Relaxed structures: Fd-3m Si(111) on I-42d AgGaSe2(110)

7 cells of Si(111) on 2 of AgGaSe2(110), with [1-21] along [1-11]; the film is strained by +4.0% and −0.4% in the plane and −0.7% along its normal. The learned potential PET-MAD placed the film on the substrate, for up to three pairs of terminations. DFT then relaxed up to 6 Å on each side of the interface, with the rest of the substrate held and the rest of the film rigid, and the same atoms of each slab alone.

The interface (Ag22Ga22H7Se44Si112), relaxed in r2SCAN+rVV10:
207
Lattice="6.9204 0 0 3.4195 13.3908 0 0 0 61.44" pbc="T T F"
Se 2.889 6.029 6.743
Se 8.059 12.725 6.743
Se 6.92 2.494 7.405
Se 5.17 9.19 7.405
Ag 2.323 3.78 7.85
Ag 7.493 10.475 7.85
Ga 6.448 0.194 7.861
Ga 4.698 6.889 7.861
Ag 2.001 6.541 9.16
Ag 7.171 13.237 9.16
Se 6.27 5.834 9.309
Se 4.52 12.53 9.309
Ga 6.018 3.424 9.418
Ga 4.267 10.119 9.418
Se 3.772 2.532 9.607
Se 8.942 9.227 9.607
Se 7.193 2.64 11.403
Se 5.442 9.336 11.403
Ag 6.903 0.014 11.548
Ga 2.578 3.336 11.538
Ag 5.152 6.709 11.548
Ga 7.748 10.031 11.538
Se 2.694 5.754 11.63
Se 7.864 12.449 11.63
Se 3.589 2.408 13.518
Se 8.759 9.103 13.518
Ga 3.46 0 13.648
Ag 6.045 3.348 13.648
Ga 1.71 6.695 13.648
Ag 4.295 10.043 13.648
Se 6.333 5.961 13.778
Se 4.583 12.657 13.778
Se 2.873 5.961 15.633
Se 8.043 12.657 15.633
Ga 0 0 15.763
Ag 2.585 3.348 15.763
Ga 5.17 6.695 15.763
Ag 7.755 10.043 15.763
Se 7.05 2.408 15.893
Se 5.299 9.103 15.893
Se 6.174 5.755 17.748
Se 4.424 12.451 17.748
Ag 3.46 0 17.878
Ga 6.045 3.348 17.878
Ag 1.71 6.695 17.878
Ga 4.295 10.043 17.878
Se 3.748 2.614 18.008
Se 8.918 9.309 18.008
Se 7.209 2.614 19.863
Se 5.458 9.309 19.863
Ag 0 0 19.993
Ga 2.585 3.348 19.993
Ag 5.17 6.695 19.993
Ga 7.755 10.043 19.993
Se 2.714 5.755 20.123
Se 7.884 12.451 20.123
Se 3.589 2.408 21.977
Se 8.759 9.103 21.977
Ga 3.46 0 22.108
Ag 6.045 3.348 22.108
Ga 1.71 6.695 22.108
Ag 4.295 10.043 22.108
Se 6.333 5.961 22.238
Se 4.583 12.657 22.238
Ag 2.269 3.494 23.96
Ga 5.097 6.766 24.131
Se 8.077 12.606 24.112
Ga 6.9 0.056 24.184
Se 2.787 6.061 24.164
Se 5.487 9.123 24.348
Ag 8.021 9.997 24.371
Se 6.811 2.446 24.481
Se 4.748 12.475 25.928
Se 6.053 5.677 26.049
Se 3.257 2.297 26.182
Ga 5.422 3.343 26.296
Ga 4.424 10.111 26.279
Se 9.189 9.028 26.515
Ag 8.543 6.405 26.714
Ag 7.581 13.247 26.716
Ga 2.037 2.591 28.33
Ag 5.748 6.789 28.278
Se 6.387 2.612 28.416
Se 2.765 4.907 28.529
Se 5.995 10.481 28.451
Se 9.276 12.338 28.498
Ag 5.218 13.297 28.451
Ga 8.51 9.972 28.625
Si 2.252 1.268 30.599
Si 5.723 7.053 30.627
Si 5.805 3.188 30.701
Si 9.084 8.963 30.748
Si 2.298 5.124 30.783
Si 5.682 10.754 30.811
Si 9.131 12.726 30.789
Si 3.48 3.163 31.432
Si 6.895 5.159 31.428
Si 3.467 7.062 31.43
Si 6.843 12.737 31.439
Si 6.928 1.261 31.47
Si 3.391 10.816 31.535
Si 6.862 8.868 31.587
Si 6.932 1.245 33.829
Si 3.485 3.143 33.808
Si 6.913 5.063 33.796
Si 3.424 7.007 33.8
Si 6.874 12.73 33.816
Si 6.881 8.894 33.903
Si 3.441 10.816 33.874
Si 4.653 1.238 34.579
Si 1.189 3.163 34.567
Si 4.63 5.085 34.557
Si 8.081 6.975 34.588
Si 4.604 8.892 34.605
Si 8.066 10.819 34.586
Si 4.611 12.732 34.592
Si 4.652 1.25 36.938
Si 1.186 3.162 36.938
Si 4.64 5.075 36.938
Si 8.094 6.989 36.938
Si 4.628 8.901 36.938
Si 8.083 10.814 36.938
Si 4.617 12.727 36.938
Si 2.366 1.252 37.695
Si 5.821 3.165 37.695
Si 2.355 5.078 37.695
Si 5.809 6.991 37.695
Si 2.343 8.904 37.695
Si 5.798 10.816 37.695
Si 9.252 12.729 37.695
Si 2.345 1.25 40.05
Si 5.799 3.162 40.05
Si 2.333 5.075 40.05
Si 5.788 6.989 40.05
Si 2.321 8.901 40.05
Si 5.776 10.814 40.05
Si 9.23 12.727 40.05
Si 6.98 1.252 40.808
Si 3.514 3.165 40.808
Si 6.968 5.078 40.808
Si 3.502 6.991 40.808
Si 6.957 8.904 40.808
Si 3.491 10.816 40.808
Si 6.945 12.729 40.808
Si 6.958 1.25 43.162
Si 3.492 3.162 43.162
Si 6.947 5.075 43.162
Si 3.481 6.989 43.162
Si 6.935 8.901 43.162
Si 3.469 10.814 43.162
Si 6.924 12.727 43.162
Si 4.673 1.252 43.92
Si 1.207 3.165 43.92
Si 4.662 5.078 43.92
Si 8.116 6.991 43.92
Si 4.65 8.904 43.92
Si 8.104 10.816 43.92
Si 4.638 12.729 43.92
Si 4.652 1.25 46.275
Si 1.186 3.162 46.275
Si 4.64 5.075 46.275
Si 8.094 6.989 46.275
Si 4.628 8.901 46.275
Si 8.083 10.814 46.275
Si 4.617 12.727 46.275
Si 2.366 1.252 47.032
Si 5.821 3.165 47.032
Si 2.355 5.078 47.032
Si 5.809 6.991 47.032
Si 2.343 8.904 47.032
Si 5.798 10.816 47.032
Si 9.252 12.729 47.032
Si 2.376 1.25 49.383
Si 5.83 3.163 49.383
Si 2.364 5.076 49.383
Si 5.819 6.989 49.383
Si 2.352 8.902 49.383
Si 5.807 10.815 49.383
Si 9.261 12.728 49.383
Si 7.016 1.252 50.136
Si 3.55 3.165 50.136
Si 7.004 5.078 50.136
Si 3.538 6.991 50.136
Si 6.992 8.904 50.136
Si 3.526 10.817 50.136
Si 6.981 12.73 50.136
Si 7.017 1.248 52.489
Si 3.551 3.161 52.489
Si 7.005 5.074 52.489
Si 3.54 6.987 52.489
Si 6.994 8.9 52.489
Si 3.528 10.813 52.489
Si 6.982 12.726 52.489
Si 4.737 1.249 53.215
Si 1.271 3.162 53.215
Si 4.725 5.075 53.215
Si 8.179 6.988 53.215
Si 4.713 8.901 53.215
Si 8.168 10.814 53.215
Si 4.702 12.727 53.215
H 4.744 1.25 54.711
H 1.278 3.163 54.711
H 4.733 5.076 54.711
H 8.187 6.989 54.711
H 4.721 8.902 54.711
H 8.175 10.815 54.711
H 4.709 12.727 54.711

The strained slab of Fd-3m Si(111) alone (H7Si112), relaxed in r2SCAN+rVV10:
119
Lattice="6.9204 0 0 3.4195 13.3908 0 0 0 38.4" pbc="T T F"
Si 2.248 1.238 7.293
Si 5.701 3.15 7.294
Si 2.235 5.063 7.295
Si 5.688 6.974 7.294
Si 9.143 8.889 7.292
Si 5.678 10.802 7.295
Si 9.133 12.715 7.293
Si 6.889 1.239 7.863
Si 3.423 3.153 7.864
Si 6.877 5.065 7.864
Si 3.41 6.979 7.864
Si 6.864 8.89 7.864
Si 3.399 10.804 7.863
Si 6.854 12.718 7.864
Si 6.927 1.242 10.245
Si 3.461 3.156 10.246
Si 6.915 5.067 10.247
Si 3.448 6.981 10.247
Si 6.903 8.895 10.247
Si 3.437 10.808 10.246
Si 6.893 12.721 10.246
Si 4.647 1.245 10.993
Si 1.18 3.156 10.993
Si 4.635 5.071 10.993
Si 8.088 6.983 10.993
Si 4.622 8.897 10.993
Si 8.077 10.809 10.993
Si 4.612 12.722 10.993
Si 4.646 1.242 13.357
Si 1.179 3.155 13.357
Si 4.634 5.067 13.357
Si 8.088 6.981 13.357
Si 4.622 8.893 13.357
Si 8.077 10.806 13.357
Si 4.611 12.719 13.357
Si 2.36 1.244 14.115
Si 5.815 3.157 14.115
Si 2.349 5.07 14.115
Si 5.803 6.983 14.115
Si 2.337 8.896 14.115
Si 5.792 10.808 14.115
Si 9.246 12.721 14.115
Si 2.339 1.242 16.47
Si 5.793 3.155 16.47
Si 2.327 5.067 16.47
Si 5.782 6.981 16.47
Si 2.315 8.893 16.47
Si 5.77 10.806 16.47
Si 9.224 12.719 16.47
Si 6.974 1.244 17.227
Si 3.508 3.157 17.227
Si 6.962 5.07 17.227
Si 3.496 6.983 17.227
Si 6.951 8.896 17.227
Si 3.485 10.808 17.227
Si 6.939 12.721 17.227
Si 6.952 1.242 19.582
Si 3.486 3.155 19.582
Si 6.941 5.067 19.582
Si 3.475 6.981 19.582
Si 6.929 8.893 19.582
Si 3.463 10.806 19.582
Si 6.917 12.719 19.582
Si 4.667 1.244 20.34
Si 1.201 3.157 20.34
Si 4.656 5.07 20.34
Si 8.11 6.983 20.34
Si 4.644 8.896 20.34
Si 8.098 10.808 20.34
Si 4.632 12.721 20.34
Si 4.646 1.242 22.695
Si 1.179 3.155 22.695
Si 4.634 5.067 22.695
Si 8.088 6.981 22.695
Si 4.622 8.893 22.695
Si 8.077 10.806 22.695
Si 4.611 12.719 22.695
Si 2.36 1.244 23.452
Si 5.815 3.157 23.452
Si 2.349 5.07 23.452
Si 5.803 6.983 23.452
Si 2.337 8.896 23.452
Si 5.792 10.808 23.452
Si 9.246 12.721 23.452
Si 2.37 1.242 25.803
Si 5.824 3.155 25.803
Si 2.358 5.068 25.803
Si 5.812 6.981 25.803
Si 2.346 8.894 25.803
Si 5.801 10.807 25.803
Si 9.255 12.72 25.803
Si 7.009 1.244 26.555
Si 3.543 3.157 26.555
Si 6.998 5.07 26.555
Si 3.532 6.983 26.555
Si 6.986 8.896 26.555
Si 3.52 10.809 26.555
Si 6.974 12.722 26.555
Si 7.011 1.24 28.908
Si 3.545 3.153 28.908
Si 6.999 5.066 28.908
Si 3.533 6.979 28.908
Si 6.988 8.892 28.908
Si 3.522 10.805 28.908
Si 6.976 12.718 28.908
Si 4.73 1.241 29.634
Si 1.264 3.154 29.634
Si 4.719 5.067 29.634
Si 8.173 6.98 29.634
Si 4.707 8.893 29.634
Si 8.162 10.806 29.634
Si 4.696 12.719 29.634
H 4.738 1.242 31.13
H 1.272 3.155 31.13
H 4.726 5.068 31.13
H 8.181 6.981 31.13
H 4.715 8.894 31.13
H 8.169 10.807 31.13
H 4.703 12.719 31.13
